Relaxed surfaces of Sr2DyOsO6 (C2/m)

Miller indices refer to the conventional cell with roughly a = 10.1 Å, b = 5.8 Å, c = 5.9 Å, beta = 125.0°. A slab's termination, or an adsorbate's site, needn't be the most stable one. Unless it was free, the lattice is the bulk crystal's, which may come from another functional.

A (11-1) slab (4 Dy, 24 O, 4 Os and 8 Sr atoms), relaxed in r2SCAN with the first 17 atoms held:
40
Lattice="5.7656 0 0 0.0394 5.8282 0 0 0 30.2366" pbc="T T F"
Sr 2.901 0.199 11.978
O 5.54 0.419 12.059
O 1.148 4.414 13.671
Os 0.006 0.182 13.992
O 1.623 1.294 13.976
Dy 2.909 3.096 13.992
O 4.195 4.897 14.008
O 4.67 1.778 14.312
O 0.277 5.772 15.925
Sr 2.877 0.165 16.006
Sr 0.04 3.173 16.09
O 2.679 3.394 16.171
O 4.013 1.56 17.784
Dy 0.008 0.242 18.104
O 1.294 2.044 18.12
Os 2.911 3.156 18.104
O 4.527 4.269 18.088
O 0.352 5.598 7.703
O 2.735 3.261 7.913
Sr 0.105 3.155 8.002
Sr 2.769 5.748 7.998
O 3.97 1.405 9.568
Dy 5.745 0.136 9.832
Os 2.912 3.026 9.846
O 1.269 1.947 9.877
O 4.546 4.125 9.877
O 1.834 4.662 10.148
O 3.115 2.803 11.805
Sr 5.77 3.01 11.928
O 1.806 4.752 18.448
O 3.127 2.912 20.071
O 5.48 0.568 20.219
Sr 0.051 3.195 20.223
Sr 2.891 0.304 20.304
O 1.386 4.733 21.831
Os 5.748 0.296 22.026
O 4.452 4.728 22.024
O 1.38 1.622 22.051
Dy 2.931 3.169 22.212
O 4.445 1.608 22.459

A (100) slab (6 Dy, 36 O, 6 Os and 12 Sr atoms), relaxed in r2SCAN with the first 20 atoms held:
60
Lattice="8.2259 0 0 0.0887 8.2249 0 0 0 26.1105" pbc="T T F"
O 4.118 2.142 11.794
O 2.184 4.091 11.785
O 8.275 6.255 11.794
O 6.341 8.204 11.785
Os 4.113 4.072 12.145
Dy 8.226 4.072 12.145
Dy 4.157 8.184 12.145
Os 8.27 8.184 12.145
O 8.177 1.888 12.496
O 6.042 4.052 12.505
O 4.108 6.001 12.496
O 1.973 8.164 12.505
O 3.76 3.732 14.049
O 7.917 7.844 14.049
Sr 1.97 1.953 14.211
Sr 6.168 2.037 14.163
Sr 2.099 6.149 14.163
Sr 6.127 6.065 14.211
O 4.377 0.258 14.326
O 0.309 4.37 14.326
O 2.194 0.038 7.891
O 0.026 2.198 7.915
O 6.352 4.151 7.891
O 4.183 6.31 7.916
Dy 0.012 0.017 8.051
Dy 4.17 4.13 8.051
Os 8.222 4.074 8.22
Os 4.153 8.187 8.22
O 4.129 1.919 8.387
O 1.956 4.093 8.393
O 8.287 6.032 8.387
O 6.113 8.205 8.393
Sr 2.092 2.066 9.949
Sr 6.249 6.178 9.949
Sr 6.119 1.981 10.019
O 7.916 3.797 10.024
Sr 2.051 6.094 10.019
O 3.847 7.909 10.024
O 0.276 0.27 10.19
O 4.434 4.382 10.19
O 0.243 2.157 16.023
O 6.255 3.805 15.954
O 4.4 6.269 16.023
O 2.187 7.917 15.954
Os 4.03 0 16.27
Dy 4.018 4.085 16.271
Os 8.188 4.112 16.27
Dy 8.175 8.197 16.271
O 3.692 1.906 16.502
O 7.85 6.019 16.502
O 5.944 0.308 16.571
O 1.876 4.42 16.571
Sr 1.754 2.065 18.097
Sr 6.042 2.312 18.098
Sr 5.911 6.178 18.097
Sr 1.974 6.424 18.098
O 7.993 3.791 18.186
O 3.925 7.904 18.186
O 0.378 0.116 18.386
O 4.536 4.229 18.386
